Relaxed structures from a DFT study of Cu substituting for Si at the Σ7 (321)[-111] symmetric tilt grain boundary in diamond-cubic Si

They can include metastable forms and reference structures, such as a clean host or a free molecule. Learned potentials proposed many of the starting structures, and made any amorphous part.

A periodic cell (CuSi251, net moment 1 μB), relaxed in r2SCAN:
252
Lattice="12.5729 -5.8805 0 3.1432 11.7609 0 0 0 30.6674" pbc="T T T"
Si 6.676 -1.772 0.162
Si 3.533 4.107 0.163
Si 12.966 4.105 0.168
Si 5.878 0.255 0.959
Si 2.733 6.133 0.959
Si 12.166 6.133 0.959
Si 3.555 0.427 1.096
Si 12.984 0.425 1.095
Si 9.843 6.308 1.094
Si 13.01 -3.338 1.243
Si 9.868 2.544 1.241
Si 6.721 8.427 1.238
Si 2.773 2.524 1.694
Si 12.205 2.52 1.699
Si 9.058 8.405 1.691
Si 9.789 -1.379 2.048
Si 6.645 4.501 2.043
Si 3.503 10.375 2.067
Si 12.122 -1.384 2.218
Si 8.978 4.498 2.214
Si 5.837 10.379 2.222
Si 12.252 -5.083 2.748
Si 9.11 0.799 2.747
Si 5.962 6.678 2.737
Si 6.781 0.816 3
Si 3.636 6.694 3
Si 13.068 6.696 3
Si 9.04 -2.97 3.627
Si 5.897 2.912 3.625
Si 2.756 8.78 3.658
Si 6.691 -2.939 3.818
Si 3.549 2.942 3.821
Si 12.98 2.935 3.829
Si 3.55 -0.894 4.389
Si 12.98 -0.897 4.384
Si 9.837 4.986 4.378
Si 5.923 -0.832 4.457
Si 2.777 5.05 4.458
Si 12.207 5.046 4.453
Si 0.429 1.209 5.015
Si 9.861 1.212 5.016
Si 6.711 7.088 5.001
Si 2.769 1.202 5.17
Si 12.202 1.192 5.18
Si 9.05 7.077 5.159
Si 12.213 -2.586 5.821
Si 9.852 -2.54 5.799
Si 6.708 3.341 5.796
Si 9.07 3.298 5.815
Si 3.564 9.197 5.846
Si 5.925 9.167 5.815
Si 9.068 -0.449 6.537
Si 5.916 5.432 6.525
Si 15.348 5.423 6.529
Si 6.705 -0.425 6.62
Si 3.557 5.452 6.623
Si 12.989 5.453 6.614
Si 9.049 -4.197 7.28
Si 3.557 1.636 7.346
Si 5.914 1.688 7.286
Si 9.838 7.511 7.332
Si 12.993 1.622 7.361
Si 2.776 7.54 7.37
Si 12.993 -2.169 8.012
Si 5.918 -2.131 8.039
Si 9.853 3.721 8.002
Si 12.207 3.75 8.039
Si 6.703 9.581 8
Si 2.775 3.76 8.054
Si 0.414 -0.074 8.74
Si 2.775 -0.093 8.743
Si 6.699 5.824 8.739
Si 9.859 -0.053 8.753
Si 12.224 -0.081 8.8
Si 9.06 5.808 8.763
Si 12.182 -3.859 9.435
Si 9.829 -3.772 9.45
Si 9.061 2.043 9.445
Si 6.701 2.116 9.456
Si 5.913 7.912 9.464
Si 3.556 7.934 9.585
Si 6.707 -1.689 10.216
Si 3.547 4.184 10.246
Si 12.984 4.183 10.219
Si 9.058 -1.695 10.274
Si 5.897 4.187 10.265
Si 2.761 10.046 10.277
Si 3.577 0.316 10.909
Si 5.93 0.449 10.903
Si 9.854 6.229 10.941
Si 12.212 6.326 10.91
Si 13.022 0.337 10.995
Si 2.805 6.267 11.145
Si 2.743 2.4 11.536
Si 12.955 -3.447 11.596
Si 12.208 2.449 11.607
Si 9.833 2.454 11.618
Si 6.7 8.335 11.624
Si 9.068 8.336 11.599
Si 12.177 -1.369 12.391
Si 8.999 4.531 12.353
Si 5.874 10.413 12.355
Si 9.838 -1.263 12.509
Si 6.671 4.612 12.491
Si 3.551 10.492 12.488
Si 6.687 0.944 13.084
Si 13.003 6.803 13.084
Si 12.213 -5.045 13.17
Si 9.057 0.867 13.183
Si 5.999 6.749 13.224
Si 3.667 6.805 13.418
Si 3.566 2.841 13.635
Si 6.859 -2.989 13.689
Si 13.155 2.891 13.691
Si 5.873 2.999 14.027
Cu 2.588 4.897 13.96
Si 9.138 -2.902 14.066
Si 2.864 8.92 14.117
Si 5.903 -0.937 14.182
Si 12.187 4.938 14.184
Si 13.033 -1.818 14.509
Si 3.64 -1.643 14.466
Si 9.915 4.239 14.459
Si 12.958 -4.063 15.203
Si 9.854 1.941 15.162
Si 6.777 7.825 15.191
Si 2.708 1.755 15.475
Si 12.161 1.776 15.465
Si 9.072 7.677 15.51
Si 2.755 5.611 16.127
Si 12.999 -0.252 16.191
Si 3.553 -0.241 16.297
Si 9.838 5.638 16.291
Si 5.876 -0.417 16.425
Si 12.153 5.449 16.428
Si 5.835 3.356 16.523
Si 9.012 -2.537 16.567
Si 2.692 9.282 16.592
Si 3.49 3.471 16.853
Si 6.681 -2.5 17.032
Si 12.93 3.348 17.019
Si 12.187 -4.518 17.412
Si 9.064 1.395 17.365
Si 5.923 7.28 17.368
Si 6.729 1.409 17.521
Si 3.582 7.296 17.476
Si 9.862 -4.502 17.556
Si 9.788 -0.779 18.036
Si 6.593 5.092 18.047
Si 3.461 10.976 18.111
Si 2.647 -0.805 18.328
Si 12.128 -0.791 18.283
Si 8.92 5.073 18.321
Si 12.963 -2.889 18.934
Si 2.74 3.027 19.029
Si 9.808 2.98 18.95
Si 6.675 8.863 18.953
Si 12.155 2.949 19.145
Si 9.024 8.83 19.144
Si 3.506 0.9 19.713
Si 5.877 0.915 19.683
Si 2.734 6.78 19.658
Si 12.149 6.777 19.714
Si 12.942 0.845 19.767
Si 9.781 6.718 19.779
Si 9.017 -1.2 20.308
Si 5.853 4.678 20.317
Si 15.282 4.671 20.353
Si 6.669 -1.178 20.47
Si 3.513 4.7 20.46
Si 12.941 4.688 20.492
Si 9.787 -3.286 21.129
Si 12.151 -3.328 21.108
Si 9 2.546 21.119
Si 6.639 2.595 21.131
Si 5.865 8.429 21.118
Si 3.504 8.461 21.117
Si 0.366 0.463 21.846
Si 9.795 0.453 21.84
Si 6.646 6.333 21.845
Si 12.155 0.426 21.927
Si 2.727 0.466 21.889
Si 9.004 6.307 21.939
Si 12.94 -1.682 22.605
Si 5.876 -1.62 22.645
Si 9.795 4.197 22.61
Si 2.723 4.255 22.639
Si 6.66 10.107 22.577
Si 12.151 4.249 22.663
Si 9.005 -3.714 23.319
Si 3.505 2.137 23.348
Si 5.86 2.166 23.319
Si 2.718 8.036 23.309
Si 12.936 2.126 23.355
Si 9.792 8.016 23.352
Si 6.648 0.078 24.084
Si 9.01 0.055 24.056
Si 5.863 5.935 24.057
Si 15.297 5.94 24.058
Si 3.501 5.952 24.08
Si 12.934 5.957 24.085
Si 12.155 -2.112 24.777
Si 9.796 -2.04 24.765
Si 6.652 3.841 24.765
Si 9.011 3.768 24.78
Si 3.513 9.72 24.752
Si 5.874 9.666 24.755
Si 2.726 1.695 25.531
Si 12.158 1.69 25.538
Si 9.014 7.575 25.533
Si 12.95 -4.184 25.589
Si 9.808 1.695 25.585
Si 6.663 7.587 25.571
Si 12.919 -0.452 26.239
Si 3.489 -0.446 26.233
Si 9.776 5.433 26.236
Si 5.849 -0.347 26.262
Si 2.705 5.53 26.261
Si 12.136 5.533 26.264
Si 6.65 -2.45 26.92
Si 9.022 -2.449 26.939
Si 3.507 3.429 26.92
Si 5.878 3.431 26.938
Si 12.939 3.43 26.92
Si 2.739 9.312 26.933
Si 9.842 -4.531 27.683
Si 6.699 1.35 27.682
Si 3.555 7.23 27.678
Si 12.168 -4.607 27.82
Si 9.026 1.276 27.817
Si 5.883 7.162 27.807
Si 2.698 -0.916 28.414
Si 12.127 -0.92 28.419
Si 8.985 4.964 28.417
Si 9.768 -0.851 28.512
Si 6.626 5.034 28.505
Si 3.483 10.907 28.514
Si 2.578 3.005 29.02
Si 12.012 3.005 29.021
Si 8.866 8.887 29.019
Si 12.868 -2.973 29.396
Si 9.728 2.91 29.392
Si 6.582 8.791 29.389
Si 3.523 0.948 29.519
Si 12.953 0.947 29.519
Si 9.809 6.83 29.519
Si 5.793 1.66 29.795
Si 2.651 7.537 29.794
Si 12.08 7.539 29.797
Si 8.986 -1.917 30.506
Si 5.843 3.966 30.501
Si 2.703 9.839 30.515

A periodic cell (CuSi251, net moment 1 μB), relaxed in r2SCAN:
252
Lattice="12.5729 -5.8805 0 3.1432 11.7609 0 0 0 30.6674" pbc="T T T"
Si 6.676 -1.766 0.159
Si 3.532 4.113 0.161
Si 12.964 4.111 0.169
Si 5.877 0.26 0.955
Si 2.734 6.139 0.956
Si 12.166 6.139 0.957
Si 3.555 0.431 1.093
Si 12.986 0.43 1.093
Si 9.844 6.312 1.091
Si 13.01 -3.334 1.24
Si 9.868 2.548 1.239
Si 6.722 8.43 1.233
Si 2.774 2.528 1.691
Si 12.204 2.524 1.697
Si 9.059 8.408 1.686
Si 9.791 -1.376 2.046
Si 6.647 4.505 2.04
Si 3.504 10.378 2.065
Si 12.124 -1.38 2.216
Si 8.98 4.501 2.212
Si 5.838 10.381 2.218
Si 12.254 -5.081 2.747
Si 9.111 0.801 2.743
Si 5.966 6.682 2.735
Si 6.783 0.816 2.997
Si 3.64 6.697 2.998
Si 13.071 6.697 2.998
Si 9.044 -2.969 3.624
Si 5.9 2.912 3.62
Si 2.76 8.784 3.653
Si 6.695 -2.94 3.812
Si 3.553 2.942 3.818
Si 12.983 2.937 3.826
Si 3.554 -0.897 4.384
Si 12.984 -0.897 4.382
Si 9.842 4.985 4.375
Si 5.926 -0.834 4.452
Si 12.213 5.047 4.452
Si 2.781 5.05 4.454
Si 0.433 1.207 5.014
Si 9.864 1.21 5.012
Si 6.718 7.089 5
Si 2.773 1.197 5.164
Si 12.205 1.193 5.174
Si 9.059 7.076 5.156
Si 12.218 -2.588 5.818
Si 9.858 -2.543 5.795
Si 6.714 3.337 5.79
Si 9.075 3.296 5.811
Si 3.57 9.201 5.838
Si 5.932 9.167 5.816
Si 9.072 -0.452 6.531
Si 5.924 5.429 6.519
Si 15.355 5.424 6.534
Si 6.71 -0.431 6.614
Si 3.565 5.453 6.618
Si 12.996 5.451 6.613
Si 9.065 -4.198 7.282
Si 3.564 1.626 7.339
Si 5.92 1.68 7.277
Si 9.852 7.506 7.328
Si 12.995 1.621 7.354
Si 2.779 7.543 7.352
Si 13.001 -2.171 8.009
Si 5.93 -2.139 8.036
Si 9.859 3.715 7.998
Si 12.214 3.748 8.037
Si 2.782 3.75 8.037
Si 6.715 9.577 8.002
Si 0.424 -0.074 8.749
Si 2.784 -0.096 8.748
Si 9.858 -0.062 8.748
Si 6.709 5.817 8.731
Si 12.222 -0.084 8.786
Si 9.071 5.803 8.756
Si 12.209 -3.854 9.449
Si 9.068 2.036 9.44
Si 6.708 2.099 9.445
Si 9.852 -3.776 9.454
Si 5.919 7.903 9.456
Si 3.561 7.945 9.555
Si 6.712 -1.713 10.219
Si 3.563 4.176 10.22
Si 5.911 4.171 10.249
Si 12.993 4.181 10.218
Si 9.069 -1.706 10.278
Si 2.769 10.047 10.288
Si 3.585 0.302 10.919
Si 5.943 0.427 10.894
Si 9.868 6.227 10.931
Si 12.228 6.325 10.912
Si 13.021 0.332 10.973
Si 2.804 6.269 11.063
Si 2.781 2.404 11.541
Si 12.989 -3.459 11.623
Si 9.844 2.449 11.611
Si 12.214 2.445 11.603
Si 6.677 8.297 11.632
Si 9.054 8.317 11.605
Si 9.015 4.532 12.34
Si 12.205 -1.374 12.39
Si 5.866 10.386 12.356
Si 9.871 -1.283 12.51
Si 6.69 4.587 12.471
Si 3.542 10.446 12.524
Si 6.753 0.882 13.061
Si 13.017 6.805 13.089
Si 12.23 -5.053 13.2
Si 9.105 0.844 13.175
Si 5.941 6.693 13.219
Si 3.576 6.668 13.331
Si 3.739 2.707 13.627
Si 6.852 -3.016 13.695
Si 13.134 2.894 13.697
Si 6.02 2.929 14.022
Si 9.134 -2.908 14.068
Si 2.841 8.818 14.128
Si 5.905 -0.96 14.179
Si 12.185 4.949 14.188
Si 2.798 4.662 14.417
Si 3.644 -1.702 14.454
Si 9.905 4.253 14.456
Si 13.053 -1.684 14.552
Si 13.012 -3.995 15.198
Si 9.818 1.961 15.159
Si 6.73 7.774 15.19
Si 2.759 1.643 15.433
Si 12.115 1.838 15.488
Si 9.037 7.664 15.512
Si 12.989 -0.127 16.247
Si 3.551 -0.331 16.3
Si 9.833 5.645 16.296
Si 5.874 -0.428 16.419
Si 12.149 5.484 16.427
Si 5.903 3.334 16.504
Cu 2.709 5.511 16.519
Si 9.002 -2.523 16.57
Si 2.67 9.267 16.606
Si 3.564 3.403 16.72
Si 6.667 -2.511 17.03
Si 12.911 3.392 17.032
Si 12.207 -4.482 17.397
Si 9.064 1.401 17.37
Si 5.84 7.268 17.372
Si 9.876 -4.475 17.549
Si 6.737 1.388 17.528
Si 3.492 7.317 17.574
Si 9.78 -0.766 18.044
Si 6.58 5.101 18.041
Si 3.446 10.994 18.09
Si 2.627 -0.808 18.337
Si 12.119 -0.755 18.295
Si 8.907 5.089 18.323
Si 12.968 -2.852 18.918
Si 2.745 3.086 18.945
Si 6.648 8.852 18.95
Si 9.793 2.997 18.954
Si 9.002 8.838 19.144
Si 12.139 2.972 19.155
Si 3.493 0.94 19.675
Si 5.864 0.926 19.683
Si 2.712 6.83 19.736
Si 12.151 6.799 19.707
Si 12.923 0.873 19.796
Si 9.779 6.733 19.776
Si 8.999 -1.182 20.311
Si 5.842 4.691 20.312
Si 15.272 4.695 20.346
Si 3.502 4.723 20.441
Si 6.65 -1.169 20.47
Si 12.932 4.711 20.496
Si 9.786 -3.264 21.123
Si 12.153 -3.298 21.096
Si 6.626 2.608 21.129
Si 8.986 2.561 21.122
Si 5.85 8.442 21.122
Si 3.491 8.503 21.167
Si 0.357 0.489 21.836
Si 9.777 0.469 21.849
Si 6.639 6.346 21.841
Si 12.133 0.449 21.945
Si 2.718 0.497 21.864
Si 8.998 6.322 21.935
Si 12.933 -1.66 22.604
Si 3.508 -1.628 22.563
Si 5.865 -1.605 22.646
Si 9.786 4.213 22.609
Si 2.717 4.266 22.623
Si 12.142 4.268 22.665
Si 9 -3.696 23.313
Si 3.494 2.153 23.342
Si 5.848 2.18 23.317
Si 9.786 8.031 23.348
Si 2.708 8.066 23.343
Si 12.926 2.148 23.366
Si 6.637 0.093 24.085
Si 8.997 0.07 24.061
Si 5.856 5.948 24.052
Si 3.495 5.966 24.07
Si 12.927 5.977 24.084
Si 15.291 5.96 24.053
Si 5.866 9.688 24.747
Si 12.149 -2.096 24.775
Si 9.789 -2.025 24.764
Si 9.003 3.782 24.779
Si 6.644 3.855 24.763
Si 3.506 9.748 24.771
Si 2.719 1.707 25.526
Si 12.149 1.706 25.544
Si 9.008 7.589 25.529
Si 12.942 -4.168 25.587
Si 9.799 1.71 25.587
Si 6.657 7.605 25.561
Si 3.482 -0.432 26.231
Si 12.914 -0.437 26.237
Si 9.769 5.447 26.234
Si 5.841 -0.334 26.263
Si 2.7 5.542 26.253
Si 12.13 5.548 26.263
Si 6.645 -2.438 26.917
Si 9.017 -2.437 26.938
Si 3.501 3.441 26.916
Si 5.872 3.442 26.936
Si 12.934 3.446 26.923
Si 2.733 9.332 26.944
Si 9.837 -4.518 27.682
Si 6.693 1.362 27.68
Si 3.551 7.243 27.672
Si 12.163 -4.594 27.819
Si 9.02 1.286 27.817
Si 5.878 7.175 27.799
Si 2.694 -0.906 28.413
Si 12.124 -0.909 28.418
Si 8.98 4.973 28.415
Si 9.765 -0.841 28.511
Si 6.621 5.046 28.501
Si 3.479 10.922 28.523
Si 2.575 3.013 29.017
Si 12.008 3.016 29.023
Si 8.864 8.894 29.016
Si 12.865 -2.962 29.394
Si 9.724 2.919 29.392
Si 6.579 8.8 29.385
Si 3.52 0.957 29.517
Si 12.951 0.957 29.518
Si 9.807 6.838 29.517
Si 5.79 1.669 29.794
Si 2.651 7.544 29.791
Si 12.078 7.547 29.796
Si 8.986 -1.91 30.504
Si 5.842 3.975 30.497
Si 2.702 9.845 30.516

A periodic cell (CuSi251, net moment 1 μB), relaxed in r2SCAN:
252
Lattice="12.5729 -5.8805 0 3.1432 11.7609 0 0 0 30.6674" pbc="T T T"
Si 6.674 -1.77 0.16
Si 3.531 4.11 0.158
Si 12.962 4.114 0.155
Si 5.882 0.257 0.958
Si 2.737 6.137 0.957
Si 12.166 6.138 0.958
Si 3.56 0.432 1.094
Si 12.989 0.435 1.098
Si 9.845 6.313 1.096
Si 13.011 -3.329 1.237
Si 9.87 2.553 1.241
Si 6.726 8.431 1.237
Si 2.775 2.528 1.689
Si 12.208 2.534 1.688
Si 9.062 8.409 1.692
Si 9.793 -1.369 2.044
Si 6.65 4.511 2.041
Si 3.509 10.394 2.036
Si 12.125 -1.375 2.214
Si 8.983 4.506 2.217
Si 5.841 10.385 2.212
Si 12.257 -5.071 2.736
Si 9.116 0.81 2.741
Si 5.972 6.69 2.738
Si 6.791 0.828 2.993
Si 3.647 6.711 2.99
Si 13.075 6.711 2.993
Si 9.049 -2.957 3.624
Si 5.906 2.922 3.62
Si 2.769 8.808 3.617
Si 6.702 -2.926 3.814
Si 3.558 2.955 3.81
Si 12.994 2.964 3.807
Si 3.566 -0.877 4.371
Si 12.99 -0.878 4.373
Si 5.935 -0.818 4.448
Si 9.848 5.004 4.378
Si 2.788 5.064 4.441
Si 12.219 5.068 4.45
Si 0.44 1.23 4.997
Si 9.873 1.232 5.004
Si 6.729 7.112 5
Si 12.213 1.221 5.143
Si 2.78 1.213 5.156
Si 9.068 7.096 5.164
Si 12.226 -2.568 5.807
Si 9.866 -2.522 5.793
Si 9.082 3.315 5.811
Si 6.722 3.358 5.788
Si 3.592 9.249 5.782
Si 5.955 9.199 5.811
Si 9.083 -0.429 6.524
Si 5.933 5.452 6.514
Si 15.365 5.456 6.518
Si 6.726 -0.403 6.606
Si 3.574 5.479 6.597
Si 13.006 5.482 6.609
Si 9.074 -4.169 7.289
Si 3.573 1.653 7.327
Si 5.929 1.705 7.276
Si 13.01 1.668 7.305
Si 9.863 7.535 7.338
Si 2.793 7.595 7.259
Si 13.009 -2.143 7.994
Si 9.866 3.74 7.997
Si 2.791 3.777 8.017
Si 12.221 3.778 8.026
Si 6.755 9.63 7.997
Si 5.973 -2.097 8.05
Si 0.434 -0.025 8.73
Si 9.874 -0.031 8.739
Si 12.231 -0.04 8.715
Si 6.719 5.848 8.725
Si 2.796 -0.053 8.754
Si 9.079 5.827 8.762
Si 12.216 -3.814 9.448
Si 6.714 2.131 9.447
Si 9.073 2.061 9.437
Si 3.596 8.041 9.417
Si 5.95 7.952 9.423
Si 9.863 -3.745 9.464
Si 6.771 -1.663 10.242
Si 3.565 4.216 10.195
Si 5.914 4.204 10.246
Si 12.996 4.217 10.207
Si 9.146 -1.663 10.317
Si 2.775 10.095 10.251
Si 3.597 0.358 10.929
Si 13.052 0.409 10.864
Si 5.953 0.467 10.908
Si 9.867 6.242 10.945
Si 2.83 6.383 10.859
Si 12.228 6.35 10.916
Si 12.993 -3.409 11.629
Si 2.776 2.458 11.553
Si 9.839 2.458 11.614
Si 12.215 2.474 11.579
Si 6.715 8.36 11.598
Si 9.089 8.356 11.595
Si 12.382 -1.263 12.348
Si 5.87 10.429 12.345
Si 9.009 4.534 12.359
Si 6.676 4.615 12.481
Si 3.541 10.531 12.484
Si 9.983 -1.232 12.581
Si 3.613 6.876 13.042
Si 6.686 0.948 13.098
Si 13.018 6.797 13.097
Si 12.229 -4.995 13.223
Si 9.072 0.873 13.198
Si 5.968 6.753 13.159
Si 6.879 -2.978 13.689
Si 3.549 2.944 13.682
Si 13.133 2.854 13.69
Si 2.843 8.893 14.049
Si 9.169 -2.899 14.085
Si 5.879 3.021 14.056
Si 2.622 5.073 14.073
Si 5.896 -0.941 14.185
Si 12.193 4.917 14.19
Cu 13.063 -1.762 14.478
Si 3.627 -1.651 14.456
Si 9.921 4.22 14.468
Si 9.875 1.92 15.18
Si 6.731 7.804 15.162
Si 12.852 -3.945 15.277
Si 12.184 1.667 15.465
Si 2.613 1.81 15.496
Si 9.045 7.66 15.483
Si 12.943 -0.389 16.305
Si 3.496 -0.219 16.26
Si 9.818 5.626 16.29
Si 5.829 -0.419 16.424
Si 2.684 5.419 16.352
Si 12.134 5.403 16.438
Si 8.978 -2.571 16.586
Si 5.824 3.326 16.567
Si 2.678 9.21 16.563
Si 6.631 -2.517 17.023
Si 3.492 3.344 16.998
Si 12.916 3.286 17.009
Si 12.155 -4.571 17.441
Si 9.056 1.357 17.376
Si 5.888 7.241 17.355
Si 6.723 1.376 17.538
Si 3.542 7.24 17.504
Si 9.83 -4.542 17.577
Si 9.733 -0.823 18.079
Si 6.577 5.07 18.065
Si 3.432 10.915 18.107
Si 2.62 -0.825 18.306
Si 8.905 5.048 18.322
Si 12.056 -0.855 18.361
Si 6.639 8.836 18.938
Si 12.924 -2.951 18.979
Si 9.793 2.952 18.953
Si 2.702 2.934 19.129
Si 12.141 2.907 19.144
Si 8.989 8.801 19.14
Si 5.855 0.881 19.699
Si 2.709 6.747 19.688
Si 12.12 6.744 19.73
Si 3.482 0.824 19.761
Si 12.915 0.807 19.794
Si 9.754 6.693 19.785
Si 8.972 -1.235 20.338
Si 5.831 4.651 20.331
Si 15.26 4.629 20.358
Si 6.63 -1.215 20.486
Si 3.491 4.662 20.486
Si 12.919 4.652 20.494
Si 12.122 -3.369 21.145
Si 9.76 -3.319 21.148
Si 8.982 2.522 21.124
Si 6.621 2.567 21.138
Si 3.478 8.428 21.14
Si 5.838 8.405 21.115
Si 6.623 6.312 21.85
Si 0.343 0.42 21.861
Si 2.703 0.411 21.927
Si 9.77 0.427 21.853
Si 8.98 6.285 21.945
Si 12.129 0.4 21.951
Si 12.92 -1.709 22.623
Si 9.775 4.175 22.614
Si 6.635 10.061 22.603
Si 5.847 -1.649 22.661
Si 2.703 4.229 22.662
Si 12.131 4.222 22.667
Si 8.981 -3.739 23.333
Si 5.841 2.144 23.326
Si 2.696 8.011 23.328
Si 3.487 2.108 23.357
Si 12.915 2.104 23.369
Si 9.77 7.99 23.362
Si 8.99 0.037 24.067
Si 6.629 0.057 24.09
Si 3.483 5.93 24.095
Si 5.844 5.918 24.065
Si 12.915 5.933 24.09
Si 15.277 5.912 24.072
Si 9.778 -2.058 24.771
Si 12.137 -2.13 24.792
Si 6.636 3.823 24.767
Si 8.994 3.752 24.785
Si 5.852 9.635 24.777
Si 3.493 9.696 24.765
Si 2.712 1.675 25.54
Si 12.14 1.674 25.549
Si 8.997 7.558 25.544
Si 12.935 -4.203 25.593
Si 9.79 1.68 25.592
Si 6.647 7.563 25.587
Si 3.476 -0.464 26.239
Si 12.904 -0.466 26.249
Si 9.762 5.417 26.242
Si 5.834 -0.36 26.268
Si 2.689 5.516 26.273
Si 12.121 5.519 26.269
Si 6.637 -2.463 26.923
Si 9.008 -2.459 26.945
Si 3.494 3.414 26.923
Si 5.865 3.421 26.941
Si 12.924 3.417 26.923
Si 2.722 9.297 26.94
Si 9.83 -4.541 27.684
Si 6.687 1.341 27.683
Si 3.544 7.218 27.684
Si 12.156 -4.613 27.823
Si 9.013 1.269 27.823
Si 5.87 7.15 27.819
Si 2.688 -0.924 28.42
Si 12.116 -0.923 28.428
Si 8.974 4.958 28.423
Si 9.758 -0.857 28.512
Si 6.616 5.024 28.508
Si 3.473 10.901 28.506
Si 2.57 3 29.023
Si 11.999 3.003 29.023
Si 8.857 8.884 29.023
Si 12.86 -2.976 29.397
Si 9.716 2.907 29.397
Si 6.574 8.786 29.394
Si 3.515 0.945 29.519
Si 12.943 0.947 29.522
Si 9.801 6.827 29.52
Si 5.786 1.659 29.795
Si 2.642 7.538 29.795
Si 12.072 7.539 29.796
Si 8.982 -1.917 30.506
Si 5.84 3.964 30.503
Si 2.697 9.843 30.5
